Relaxed surfaces of NbBO4 (I41/amd)

Miller indices refer to the conventional cell with roughly a = 6.2 Å, c = 5.5 Å. A slab's termination, or an adsorbate's site, needn't be the most stable one. Unless it was free, the lattice is the bulk crystal's, which may come from another functional.

A (101) slab (4 B, 4 Nb and 16 O atoms), relaxed in r2SCAN:
24
Lattice="5.1913 0 0 -1.4431 4.9867 0 0 0 21.9805" pbc="T T F"
O 1.457 0.856 7.396
B 2.503 0.07 7.75
O 3.767 3.022 7.876
O 3.824 0.462 8.039
O 1.051 3.678 8.039
Nb 0.073 1.896 8.442
Nb 2.804 3.746 9.406
O 0.39 0.256 9.737
O 1.737 2.047 9.737
O 4.376 2.564 10.105
B 1.587 0.758 10.434
O 1.307 4.87 10.443
B 4.186 2.707 11.547
O 3.022 3.581 11.537
O 1.397 0.901 11.876
O 4.036 1.418 12.244
O 0.191 3.209 12.244
Nb 1.526 4.706 12.575
Nb 0.508 1.569 13.539
O 1.948 3.003 13.941
O 3.279 4.774 13.941
O 2.006 0.443 14.105
B 3.27 3.395 14.231
O 4.316 2.609 14.585

A (101) slab with H added as an adsorbate (4 B, 1 H, 4 Nb and 16 O atoms, net moment 1 μB), relaxed in r2SCAN with the first 12 atoms held:
25
Lattice="5.1913 0 0 -1.4431 4.9867 0 0 0 21.9805" pbc="T T F"
O 1.457 0.856 6.146
B 2.503 0.07 6.5
O 3.767 3.022 6.626
O 3.824 0.462 6.789
O 1.051 3.678 6.789
Nb 0.073 1.896 7.192
Nb 2.804 3.746 8.156
O 0.39 0.256 8.487
O 1.737 2.047 8.487
O 4.376 2.564 8.855
B 1.587 0.758 9.184
O 1.307 4.87 9.193
B 4.165 2.718 10.292
O 2.996 3.588 10.264
O 1.418 0.874 10.651
O 3.994 1.451 10.997
O 0.121 3.273 11.024
Nb 1.555 4.673 11.252
Nb 0.427 1.649 12.273
O 1.872 3.044 12.681
O 3.246 4.788 12.689
O 2.07 0.49 12.979
B 3.191 3.433 13.015
O 4.155 2.597 13.422
H 2.729 0.939 13.531

A (101) slab with H added as an adsorbate (4 B, 1 H, 4 Nb and 16 O atoms, net moment 1 μB), relaxed in HSE06+D4 with the first 12 atoms held:
25
Lattice="5.1913 0 0 -1.4431 4.9867 0 0 0 21.9805" pbc="T T F"
O 1.457 0.856 6.146
B 2.503 0.07 6.5
O 3.767 3.022 6.626
O 3.824 0.462 6.789
O 1.051 3.678 6.789
Nb 0.073 1.896 7.192
Nb 2.804 3.746 8.156
O 0.39 0.256 8.487
O 1.737 2.047 8.487
O 4.376 2.564 8.855
B 1.587 0.758 9.184
O 1.307 4.87 9.193
O 3.024 3.593 10.232
B 4.169 2.728 10.273
O 1.398 0.897 10.647
O 4.014 1.468 11
O 0.15 3.207 10.983
Nb 1.552 4.684 11.249
Nb 0.392 1.637 12.206
O 1.901 3.011 12.648
O 3.192 4.827 12.671
O 1.884 0.456 13.02
B 3.19 3.448 12.954
O 4.269 2.731 13.342
H 0.104 4.651 13.458

A (101) slab (4 B, 4 Nb and 16 O atoms), relaxed in HSE06+D4 with the first 12 atoms held:
24
Lattice="5.1913 0 0 -1.4431 4.9867 0 0 0 21.9805" pbc="T T F"
O 1.457 0.856 6.146
B 2.503 0.07 6.5
O 3.767 3.022 6.626
O 3.824 0.462 6.789
O 1.051 3.678 6.789
Nb 0.073 1.896 7.192
Nb 2.804 3.746 8.156
O 0.39 0.256 8.487
O 1.737 2.047 8.487
O 4.376 2.564 8.855
B 1.587 0.758 9.184
O 1.307 4.87 9.193
B 4.181 2.71 10.281
O 3.017 3.585 10.262
O 1.396 0.901 10.61
O 4.036 1.42 10.975
O 0.189 3.209 10.975
Nb 1.516 4.713 11.302
Nb 0.496 1.578 12.247
O 1.936 3.017 12.643
O 3.263 4.782 12.643
O 1.988 0.457 12.807
B 3.258 3.404 12.931
O 4.304 2.618 13.281

A (101) slab with H added as an adsorbate (4 B, 1 H, 4 Nb and 16 O atoms, net moment 1 μB), relaxed in HSE06+D4 with the first 12 atoms held:
25
Lattice="5.1913 0 0 -1.4431 4.9867 0 0 0 21.9805" pbc="T T F"
O 1.457 0.856 6.146
B 2.503 0.07 6.5
O 3.767 3.022 6.626
O 3.824 0.462 6.789
O 1.051 3.678 6.789
Nb 0.073 1.896 7.192
Nb 2.804 3.746 8.156
O 0.39 0.256 8.487
O 1.737 2.047 8.487
O 4.376 2.564 8.855
B 1.587 0.758 9.184
O 1.307 4.87 9.193
O 3.002 3.62 10.237
B 4.16 2.725 10.286
O 1.436 0.882 10.633
O 3.922 1.477 11.004
O 0.149 3.239 10.973
Nb 1.556 4.693 11.235
Nb 0.394 1.627 12.25
O 1.917 3.06 12.644
O 3.202 4.846 12.622
O 1.966 0.357 12.926
B 3.204 3.474 12.972
O 4.276 2.801 13.391
H 0.307 4.61 13.517
